Relaxed surfaces of TaMn3N4 (P-43m)

Miller indices refer to the conventional cell with roughly a = 4.6 Å. A slab's termination, or an adsorbate's site, needn't be the most stable one. Unless it was free, the lattice is the bulk crystal's, which may come from another functional.

A (111) slab (12 Mn, 16 N and 4 Ta atoms, net moment 14 μB), relaxed in r2SCAN with the first 16 atoms held:
32
Lattice="6.514 0 0 3.257 5.6649 0 0 0 23.6055" pbc="T T F"
N 3.257 1.953 10.115
N 6.514 1.897 10.195
N 4.837 4.77 10.164
N 8.191 4.77 10.164
Mn 3.257 0.047 10.826
Ta 6.514 0.047 10.826
Mn 4.886 2.879 10.826
Mn 8.143 2.879 10.826
N 6.514 0.08 12.78
N 4.934 2.898 12.829
N 8.094 2.898 12.829
N 3.257 0.024 12.86
Mn 1.629 1.007 13.491
Mn 4.886 1.007 13.491
Mn 3.257 3.839 13.491
Ta 6.514 3.839 13.491
N 1.66 0.913 7.716
N 4.855 0.913 7.716
N 3.257 3.916 7.81
N 6.514 4.092 7.849
Mn 6.514 1.991 8.135
Ta 3.257 1.936 8.166
Mn 4.917 4.811 8.243
Mn 8.111 4.811 8.243
N 3.257 3.793 15.543
N 6.514 3.805 15.471
N 1.624 0.945 15.654
N 4.89 0.945 15.654
Ta 3.257 1.91 15.918
Mn 6.514 1.939 16.033
Mn 4.88 4.706 16.125
Mn 8.148 4.706 16.125

A (221) slab (21 Mn, 28 N and 7 Ta atoms, net moment 25.2 μB), relaxed in r2SCAN with the first 21 atoms held:
56
Lattice="6.514 0 0 3.257 9.8254 0 0 0 25.3198" pbc="T T F"
N 3.257 8.228 10.523
Mn 4.886 9.313 10.956
Mn 8.143 9.313 10.956
N 4.934 5.501 11.343
N 8.094 5.501 11.343
Mn 3.257 6.586 11.724
Ta 6.514 6.586 11.724
N 6.514 2.775 12.059
N 3.257 2.743 12.152
Mn 1.629 3.86 12.492
Mn 4.886 3.86 12.492
N 1.677 0.048 12.879
N 4.837 0.048 12.879
Ta 3.257 1.134 13.26
Mn 6.514 1.134 13.26
N 6.514 7.148 13.596
N 3.257 7.116 13.688
Mn 4.886 8.233 14.029
Mn 8.143 8.233 14.029
N 1.677 4.421 14.416
N 4.837 4.421 14.416
N 6.514 9.399 7.624
N 3.257 9.217 7.658
Mn 1.657 0.283 8.043
Mn 4.857 0.283 8.043
N 4.898 6.501 8.507
N 8.13 6.501 8.507
Ta 3.257 7.554 8.685
Mn 6.514 7.662 8.693
N 6.514 4.087 9.274
N 3.257 4.216 9.29
Mn 1.662 5.007 9.517
Mn 4.852 5.007 9.517
N 1.582 1.242 9.738
N 4.932 1.242 9.738
Mn 3.257 2.341 10.148
Ta 6.514 2.325 10.161
N 6.514 8.198 10.662
Ta 3.257 5.479 14.772
Mn 6.514 5.483 14.792
N 3.257 1.704 15.147
N 6.514 1.661 15.21
Mn 1.603 2.769 15.658
Mn 4.911 2.769 15.658
Ta 3.257 9.767 16.081
Mn 3.257 0.056 16.218
N 4.897 8.77 16.153
N 8.131 8.77 16.153
N 3.257 5.9 16.729
N 6.514 5.926 16.807
Mn 4.895 7 17
Mn 8.133 7 17
N 1.616 3.293 17.618
N 4.898 3.293 17.618
Mn 3.257 4.17 17.61
Ta 6.514 4.259 17.801

A (110) slab (12 Mn, 16 N and 4 Ta atoms, net moment 16.3 μB), relaxed in r2SCAN with the first 16 atoms held:
32
Lattice="4.6349 0 0 0 6.514 0 0 0 26.3485" pbc="T T F"
Ta 0 0 10.707
N 3.484 1.58 10.707
Mn 0 3.257 10.707
N 3.484 4.934 10.707
N 1.151 0 12.287
Mn 2.317 1.629 12.336
Mn 2.317 4.886 12.336
N 1.151 3.257 12.384
Mn 0 0 13.964
N 3.484 1.677 13.964
Ta 0 3.257 13.964
N 3.484 4.837 13.964
N 1.151 3.257 15.544
N 1.151 0 15.641
Mn 2.317 1.629 15.593
Mn 2.317 4.886 15.593
N 3.64 1.633 7.402
N 3.64 4.881 7.402
Ta 4.621 3.257 7.536
Mn 4.434 0 7.691
Mn 2.381 1.647 8.987
N 1.176 3.257 9.049
Mn 2.381 4.867 8.987
N 1.108 0 9.054
Ta 0.042 0 17.246
N 3.538 1.603 17.272
Mn 0.076 3.257 17.276
N 3.538 4.911 17.272
N 1.292 0 18.744
Mn 2.192 1.705 18.655
Mn 2.192 4.809 18.655
N 1.302 3.257 18.89

A (331) slab (30 Mn, 40 N and 10 Ta atoms, net moment 34.2 μB), relaxed in r2SCAN with the first 32 atoms held:
80
Lattice="6.514 0 0 3.257 14.2811 0 0 0 24.7273" pbc="T T F"
N 3.257 13.556 10.621
N 1.58 6.42 10.673
N 4.934 6.42 10.673
N 6.514 13.533 10.716
Mn 1.629 0.399 10.935
Mn 4.886 0.399 10.935
Mn 3.257 7.54 10.935
Ta 6.514 7.54 10.935
N 6.514 3.787 11.678
N 4.934 10.932 11.73
N 8.094 10.932 11.73
N 3.257 3.765 11.774
Mn 1.629 4.912 11.992
Mn 4.886 4.912 11.992
Mn 3.257 12.053 11.992
Ta 6.514 12.053 11.992
N 6.514 8.3 12.735
N 1.677 1.164 12.787
N 4.837 1.164 12.787
N 3.257 8.278 12.831
Ta 3.257 2.284 13.049
Mn 6.514 2.284 13.049
Mn 4.886 9.425 13.049
Mn 8.143 9.425 13.049
N 1.677 5.677 13.844
N 4.837 5.677 13.844
N 6.514 12.813 13.792
N 3.257 12.79 13.888
Ta 3.257 6.797 14.106
Mn 6.514 6.797 14.106
Mn 4.886 13.938 14.106
Mn 8.143 13.938 14.106
N 6.514 0.099 7.645
N 3.257 0.156 7.555
N 1.619 7.063 7.614
N 4.899 7.061 7.617
Mn 1.683 0.931 7.943
Mn 4.831 0.931 7.943
Ta 3.258 7.993 7.907
Mn 6.516 8.1 7.882
N 4.852 11.694 8.72
N 8.176 11.694 8.719
N 3.259 4.835 8.766
N 6.513 4.78 8.778
Ta 3.257 12.768 8.814
Mn 6.514 12.806 8.804
Mn 1.707 5.709 8.889
Mn 4.807 5.709 8.89
N 3.257 9.071 9.526
N 1.576 1.997 9.55
N 4.938 1.997 9.551
N 6.514 9.027 9.675
Mn 3.257 3.1 9.849
Ta 6.514 3.14 9.841
Mn 4.885 10.199 9.856
Mn 8.143 10.199 9.856
N 6.514 2.993 14.947
N 3.257 3.059 14.863
N 4.877 10.222 14.92
N 8.151 10.222 14.92
Mn 1.595 4.154 15.24
Mn 4.919 4.154 15.24
Ta 3.257 11.301 15.157
Mn 6.514 11.357 15.205
N 3.257 7.546 15.95
Ta 6.514 1.35 15.96
Mn 3.257 1.545 16.13
N 6.514 7.488 16.069
Mn 4.926 8.609 16.055
Mn 8.102 8.609 16.055
N 1.651 0.391 16.198
N 4.863 0.391 16.198
N 3.257 12.033 16.961
N 1.596 4.895 17.076
N 4.918 4.896 17.075
Mn 3.257 5.866 17.107
N 6.514 12.085 17.101
Mn 4.937 12.961 17.107
Mn 8.09 12.961 17.107
Ta 6.514 5.889 17.207
